Relaxed surfaces of Sc6SeS5 (C2/m)

Miller indices refer to the conventional cell with roughly a = 6.4 Å, b = 11.2 Å, c = 6.5 Å, beta = 109.5°. A slab's termination, or an adsorbate's site, needn't be the most stable one. Unless it was free, the lattice is the bulk crystal's, which may come from another functional.

A (10-1) slab with N added as an adsorbate (1 N, 15 S, 18 Sc and 3 Se atoms), relaxed in RPBE with the first 24 atoms held:
37
Lattice="7.5229 0 0 0 11.2668 0 0 0 20.4462" pbc="T T F"
Se 1.889 5.633 5.949
S 1.879 1.873 6.177
S 5.65 1.858 6.154
S 5.64 5.633 6.2
S 1.879 9.394 6.177
S 5.65 9.409 6.154
Sc 3.756 0 6.435
Sc 0.011 0 6.534
Sc 3.811 3.698 6.534
Sc 7.481 3.701 6.536
Sc 3.811 7.569 6.534
Sc 7.481 7.566 6.536
S 0.003 0 8.973
Se 3.764 0 8.973
Sc 1.813 1.965 8.978
Sc 5.716 1.965 8.968
S 3.764 3.748 8.973
S 0.003 3.811 8.973
Sc 1.896 5.633 8.989
Sc 5.632 5.633 8.957
S 0.003 7.456 8.973
S 3.764 7.519 8.973
Sc 1.813 9.302 8.978
Sc 5.716 9.302 8.968
Sc 0.008 0.093 11.406
Sc 0.013 3.761 11.428
Sc 3.7 3.763 11.428
Sc 0.056 7.46 11.393
S 1.815 9.396 11.591
S 5.771 9.412 11.567
S 1.867 5.609 11.744
S 1.877 1.902 11.773
S 5.641 1.914 11.759
Se 5.591 5.684 11.983
Sc 3.789 11.232 12.247
Sc 3.828 8.386 12.924
N 3.813 10.049 13.743

A (10-1) slab with N added as an adsorbate (1 N, 15 S, 18 Sc and 3 Se atoms), relaxed in RPBE with the first 24 atoms held:
37
Lattice="7.5229 0 0 0 11.2668 0 0 0 20.4462" pbc="T T F"
Se 1.889 5.633 5.949
S 1.879 1.873 6.177
S 5.65 1.858 6.154
S 5.64 5.633 6.2
S 1.879 9.394 6.177
S 5.65 9.409 6.154
Sc 3.756 0 6.435
Sc 0.011 0 6.534
Sc 3.811 3.698 6.534
Sc 7.481 3.701 6.536
Sc 3.811 7.569 6.534
Sc 7.481 7.566 6.536
S 0.003 0 8.973
Se 3.764 0 8.973
Sc 1.813 1.965 8.978
Sc 5.716 1.965 8.968
S 3.764 3.748 8.973
S 0.003 3.811 8.973
Sc 1.896 5.633 8.989
Sc 5.632 5.633 8.957
S 0.003 7.456 8.973
S 3.764 7.519 8.973
Sc 1.813 9.302 8.978
Sc 5.716 9.302 8.968
Sc 0.079 3.833 11.396
Sc 0.04 7.559 11.409
Sc 3.729 7.562 11.417
Sc 0.019 11.154 11.391
Sc 3.746 3.516 11.54
Sc 3.788 0.223 11.627
S 1.713 1.857 11.68
S 5.929 1.88 11.692
S 1.938 5.645 11.742
S 1.922 9.402 11.774
S 5.635 9.4 11.757
Se 5.629 5.633 11.98
N 4.443 1.894 12.628

A (10-1) slab (15 S, 18 Sc and 3 Se atoms), relaxed in RPBE with the first 24 atoms held:
36
Lattice="7.5229 0 0 0 11.2668 0 0 0 20.4462" pbc="T T F"
Se 1.889 5.633 5.949
S 1.879 1.873 6.177
S 5.65 1.858 6.154
S 5.64 5.633 6.2
S 1.879 9.394 6.177
S 5.65 9.409 6.154
Sc 3.756 0 6.435
Sc 0.011 0 6.534
Sc 3.811 3.698 6.534
Sc 7.481 3.701 6.536
Sc 3.811 7.569 6.534
Sc 7.481 7.566 6.536
S 0.003 0 8.973
Se 3.764 0 8.973
Sc 1.813 1.965 8.978
Sc 5.716 1.965 8.968
S 3.764 3.748 8.973
S 0.003 3.811 8.973
Sc 1.896 5.633 8.989
Sc 5.632 5.633 8.957
S 0.003 7.456 8.973
S 3.764 7.519 8.973
Sc 1.813 9.302 8.978
Sc 5.716 9.302 8.968
Sc 7.522 0.016 11.413
Sc 0.052 3.712 11.411
Sc 3.72 3.708 11.414
Sc 0.055 7.582 11.411
Sc 3.722 7.585 11.412
Sc 3.776 0.009 11.509
S 1.89 5.646 11.746
S 1.882 1.868 11.789
S 5.652 1.886 11.766
S 1.882 9.423 11.787
S 5.655 9.405 11.764
Se 5.643 5.647 11.989

A (131) slab with N added as an adsorbate (1 N, 15 S, 18 Sc and 3 Se atoms), relaxed in RPBE with the first 23 atoms held:
37
Lattice="8.4043 0 0 -3.3648 10.0953 0 0 0 20.4677" pbc="T T F"
Se -0.014 8.399 5.969
S 5.031 1.68 6.187
S 1.674 3.362 6.165
S 6.704 5.037 6.189
S 3.339 6.712 6.206
S 5.034 10.088 6.173
Sc 7.54 2.517 6.443
Sc 2.496 0.906 6.53
Sc 0.851 5.809 6.544
Sc 5.802 7.532 6.546
Sc 2.562 9.284 6.545
Sc 4.201 4.183 6.559
S 2.466 0.828 8.967
Sc 4.931 1.638 8.987
Se 7.552 2.517 8.984
Sc 1.769 3.397 8.981
S 4.234 4.207 9.001
Sc -1.71 5.142 8.992
S 0.837 5.878 8.983
Sc 3.353 6.729 8.981
S 5.87 7.565 8.984
S 2.499 9.252 8.984
Sc 5.045 9.988 8.976
Sc -0.038 8.42 9.003
Sc 2.498 0.78 11.407
Sc 4.215 4.138 11.426
Sc -2.507 7.618 11.425
Sc 2.432 9.263 11.434
S 1.738 3.285 11.577
S 6.675 5.082 11.599
S 5.012 1.653 11.787
S -0.043 8.418 11.76
S 5.006 10.082 11.763
Se 3.312 6.691 11.977
Sc -0.815 2.56 12.296
Sc 0.501 5.093 12.945
N -0.257 3.617 13.78

A (131) slab with N added as an adsorbate (1 N, 15 S, 18 Sc and 3 Se atoms), relaxed in RPBE with the first 23 atoms held:
37
Lattice="8.4043 0 0 -3.3648 10.0953 0 0 0 20.4677" pbc="T T F"
Se -0.014 8.399 5.969
S 5.031 1.68 6.187
S 1.674 3.362 6.165
S 6.704 5.037 6.189
S 3.339 6.712 6.206
S 5.034 10.088 6.173
Sc 7.54 2.517 6.443
Sc 2.496 0.906 6.53
Sc 0.851 5.809 6.544
Sc 5.802 7.532 6.546
Sc 2.562 9.284 6.545
Sc 4.201 4.183 6.559
S 2.466 0.828 8.967
Sc 4.931 1.638 8.987
Se 7.552 2.517 8.984
Sc 1.769 3.397 8.981
S 4.234 4.207 9.001
Sc -1.71 5.142 8.992
S 0.837 5.878 8.983
Sc 3.353 6.729 8.981
S 5.87 7.565 8.984
S 2.499 9.252 8.984
Sc 5.045 9.988 8.976
Sc -0.016 8.415 8.984
Sc 2.442 0.799 11.394
Sc 0.854 5.893 11.416
Sc -2.478 7.667 11.419
Sc 2.486 9.211 11.41
Sc 7.361 2.636 11.643
Sc 4.376 4.05 11.562
S 4.923 1.485 11.694
S 1.66 3.347 11.746
S -1.583 5.273 11.695
S 8.342 0.036 11.765
S -0.003 8.419 11.754
Se 3.414 6.685 12.016
N 6.147 3.951 12.648

A (131) slab (15 S, 18 Sc and 3 Se atoms), relaxed in RPBE with the first 23 atoms held:
36
Lattice="8.4043 0 0 -3.3648 10.0953 0 0 0 20.4677" pbc="T T F"
Se -0.014 8.399 5.969
S 5.031 1.68 6.187
S 1.674 3.362 6.165
S 6.704 5.037 6.189
S 3.339 6.712 6.206
S 5.034 10.088 6.173
Sc 7.54 2.517 6.443
Sc 2.496 0.906 6.53
Sc 0.851 5.809 6.544
Sc 5.802 7.532 6.546
Sc 2.562 9.284 6.545
Sc 4.201 4.183 6.559
S 2.466 0.828 8.967
Sc 4.931 1.638 8.987
Se 7.552 2.517 8.984
Sc 1.769 3.397 8.981
S 4.234 4.207 9.001
Sc -1.71 5.142 8.992
S 0.837 5.878 8.983
Sc 3.353 6.729 8.981
S 5.87 7.565 8.984
S 2.499 9.252 8.984
Sc 5.045 9.988 8.976
Sc -0.016 8.407 8.994
Sc 2.501 0.845 11.404
Sc 4.204 4.133 11.433
Sc 0.776 5.852 11.42
Sc -2.471 7.591 11.42
Sc 2.481 9.315 11.42
Sc 7.559 2.519 11.519
S 5.026 1.673 11.804
S 1.668 3.353 11.778
S 6.706 5.042 11.792
S -0.006 8.416 11.768
S 5.033 10.092 11.778
Se 3.348 6.73 12.016
